Relaxed surfaces of GdFeSc30Te16Se32 (Pmm2)

Miller indices refer to the conventional cell with roughly a = 15.9 Å, b = 10.7 Å, c = 12.5 Å. A slab's termination, or an adsorbate's site, needn't be the most stable one. Unless it was free, the lattice is the bulk crystal's, which may come from another functional.

A (010) slab (1 Fe, 1 Gd, 30 Sc, 32 Se and 16 Te atoms, net moment 12 μB), relaxed in r2SCAN+rVV10 with the first 40 atoms held:
80
Lattice="12.5388 0 0 0 15.8584 0 0 0 23.5373" pbc="T T F"
Se 2.362 0 10.244
Te 6.272 3.972 10.278
Te 6.265 7.929 10.326
Te 6.272 11.886 10.278
Te 6.273 0 10.353
Se 10.204 0 10.373
Sc 4.169 1.996 10.358
Sc 8.382 1.983 10.365
Se 2.331 3.966 10.366
Se 10.201 3.968 10.367
Sc 4.15 5.95 10.363
Sc 8.382 5.952 10.358
Se 2.327 7.929 10.367
Se 10.206 7.929 10.368
Sc 4.15 9.908 10.363
Sc 8.382 9.907 10.358
Se 2.331 11.892 10.366
Se 10.201 11.891 10.367
Sc 4.169 13.863 10.358
Sc 8.382 13.875 10.365
Gd 2.076 0 13.046
Sc 10.397 0 13.046
Se 8.566 1.986 13.046
Se 4.008 2.088 13.046
Te 12.454 2.065 13.046
Sc 2.117 3.995 13.046
Sc 10.362 3.998 13.046
Se 3.943 5.963 13.046
Se 8.552 5.972 13.046
Te 12.521 5.954 13.046
Sc 2.101 7.929 13.046
Sc 10.408 7.929 13.046
Se 3.943 9.896 13.046
Se 8.552 9.886 13.046
Te 12.521 9.904 13.046
Sc 2.117 11.864 13.046
Sc 10.362 11.86 13.046
Se 4.008 13.77 13.046
Te 12.454 13.794 13.046
Se 8.566 13.873 13.046
Te 0.077 1.916 7.237
Te 0.014 5.941 7.158
Te 0.014 9.917 7.158
Te 0.077 13.942 7.237
Se 3.783 1.917 7.641
Se 3.783 13.941 7.641
Se 8.748 1.982 7.666
Se 3.821 5.94 7.668
Se 8.75 5.936 7.667
Se 3.821 9.919 7.668
Se 8.75 9.922 7.667
Se 8.748 13.877 7.666
Sc 10.448 0 7.825
Sc 10.458 3.946 7.821
Sc 2.119 3.956 7.813
Sc 2.13 7.929 7.813
Sc 10.429 7.929 7.817
Sc 2.119 11.903 7.813
Sc 10.458 11.913 7.821
Fe 2.242 0 7.851
Sc 4.181 2.009 15.609
Sc 8.392 1.983 15.598
Sc 4.141 5.952 15.599
Sc 8.379 5.956 15.601
Sc 4.141 9.907 15.599
Sc 8.379 9.903 15.601
Sc 4.181 13.849 15.609
Sc 8.392 13.875 15.598
Se 10.096 0 15.732
Se 2.448 3.97 15.742
Se 10.076 3.978 15.741
Se 2.438 7.929 15.742
Se 10.084 7.929 15.743
Se 2.448 11.888 15.742
Se 10.076 11.88 15.741
Se 2.536 0 15.873
Te 6.297 0 16.239
Te 6.274 3.977 16.286
Te 6.257 7.929 16.259
Te 6.274 11.882 16.286

A (010) slab (1 Fe, 1 Gd, 30 Sc, 32 Se and 16 Te atoms, net moment 12 μB), relaxed in r2SCAN+rVV10 with the first 40 atoms held:
80
Lattice="12.5388 0 0 0 15.8584 0 0 0 23.4182" pbc="T T F"
Fe 2.15 0 10.373
Sc 10.437 0 10.373
Te 0.061 1.919 10.373
Se 3.895 1.927 10.373
Se 8.625 1.981 10.373
Sc 2.117 3.949 10.373
Sc 10.456 3.947 10.373
Te 0.005 5.938 10.373
Se 3.924 5.947 10.373
Se 8.633 5.938 10.373
Sc 2.108 7.929 10.373
Sc 10.438 7.929 10.373
Te 0.005 9.92 10.373
Se 3.924 9.911 10.373
Se 8.633 9.92 10.373
Sc 2.117 11.909 10.373
Sc 10.456 11.911 10.373
Te 0.061 13.939 10.373
Se 3.895 13.932 10.373
Se 8.625 13.878 10.373
Se 2.362 0 12.926
Te 6.273 0 13.035
Sc 4.169 1.996 13.04
Sc 8.382 1.983 13.047
Se 2.331 3.966 13.049
Te 6.272 3.972 12.961
Se 10.201 3.968 13.05
Sc 4.15 5.95 13.046
Sc 8.382 5.952 13.04
Te 6.265 7.929 13.009
Sc 4.15 9.908 13.046
Sc 8.382 9.907 13.04
Se 2.331 11.892 13.049
Te 6.272 11.886 12.961
Se 10.201 11.891 13.05
Sc 4.169 13.863 13.04
Sc 8.382 13.875 13.047
Se 10.204 0 13.055
Se 2.327 7.929 13.05
Se 10.206 7.929 13.051
Te 6.259 0 7.185
Te 6.27 3.962 7.222
Te 6.275 7.929 7.207
Te 6.27 11.896 7.222
Se 10.095 0 7.673
Se 2.445 3.96 7.678
Se 10.105 3.957 7.679
Se 2.445 7.929 7.676
Se 10.102 7.929 7.678
Se 2.445 11.898 7.678
Se 10.105 11.902 7.679
Se 2.405 0 7.767
Sc 4.135 1.975 7.835
Sc 8.398 1.981 7.826
Sc 4.143 5.946 7.828
Sc 8.405 5.944 7.828
Sc 4.143 9.912 7.828
Sc 8.405 9.914 7.828
Sc 4.135 13.883 7.835
Sc 8.398 13.877 7.826
Sc 10.378 0 15.611
Sc 2.117 4.001 15.594
Sc 10.356 3.984 15.603
Sc 2.099 7.929 15.593
Sc 10.387 7.929 15.599
Sc 2.117 11.857 15.594
Sc 10.356 11.874 15.603
Gd 2.09 0 15.657
Se 8.673 1.979 15.734
Se 3.895 2.105 15.73
Se 3.819 5.968 15.739
Se 8.666 5.963 15.738
Se 3.819 9.89 15.739
Se 8.666 9.895 15.738
Se 3.895 13.753 15.73
Se 8.673 13.879 15.734
Te 12.511 5.957 16.218
Te 12.511 9.902 16.218
Te 12.448 2.067 16.322
Te 12.448 13.791 16.322
